Relaxed crystal structures

SmAu4Cd2 (I4/mmm), relaxed in r2SCAN:
{"group": "I4/mmm", "cell": {"a": 7.148, "c": 5.526}, "sites": [["Sm", "2a", 0, 0, 0], ["Cd", "4d", 0, 0.5, 0.25], ["Au", "8h", 0.3034, 0.3034, 0]]}

KSmAu4 (F-43m), relaxed in r2SCAN:
{"group": "F-43m", "cell": {"a": 8.056}, "sites": [["Sm", "4a", 0, 0, 0], ["K", "4c", 0.25, 0.25, 0.25], ["Au", "16e", 0.6247, 0.6247, 0.6247]]}

NaSmAu4 (F-43m), relaxed in r2SCAN:
{"group": "F-43m", "cell": {"a": 7.892}, "sites": [["Sm", "4a", 0, 0, 0], ["Na", "4c", 0.25, 0.25, 0.25], ["Au", "16e", 0.6244, 0.6244, 0.6244]]}

SmAu4In2 (I4/mmm), relaxed in r2SCAN:
{"group": "I4/mmm", "cell": {"a": 7.123, "c": 5.663}, "sites": [["Sm", "2a", 0, 0, 0], ["In", "4d", 0, 0.5, 0.25], ["Au", "8h", 0.3037, 0.3037, 0]]}

SmAu6In (Fm-3m), relaxed in r2SCAN:
{"group": "Fm-3m", "cell": {"a": 8.563}, "sites": [["Sm", "4a", 0, 0, 0], ["In", "4b", 0.5, 0.5, 0.5], ["Au", "24d", 0, 0.25, 0.25]]}

SmAu4Cd3 (Im-3m), relaxed in r2SCAN:
{"group": "Im-3m", "cell": {"a": 6.908}, "sites": [["Sm", "2a", 0, 0, 0], ["Cd", "6b", 0, 0.5, 0.5], ["Au", "8c", 0.25, 0.25, 0.25]]}

SmAu4Tl2 (I4/mmm), relaxed in r2SCAN:
{"group": "I4/mmm", "cell": {"a": 7.266, "c": 5.849}, "sites": [["Sm", "2a", 0, 0, 0], ["Tl", "4d", 0, 0.5, 0.25], ["Au", "8h", 0.3049, 0.3049, 0]]}

SmAu4Sn2 (I4/mmm), relaxed in r2SCAN:
{"group": "I4/mmm", "cell": {"a": 7.174, "c": 5.866}, "sites": [["Sm", "2a", 0, 0, 0], ["Sn", "4d", 0, 0.5, 0.25], ["Au", "8h", 0.3029, 0.3029, 0]]}

SmAu4Hg2 (I4/mmm), relaxed in r2SCAN:
{"group": "I4/mmm", "cell": {"a": 7.249, "c": 5.507}, "sites": [["Sm", "2a", 0, 0, 0], ["Hg", "4d", 0, 0.5, 0.25], ["Au", "8h", 0.3067, 0.3067, 0]]}
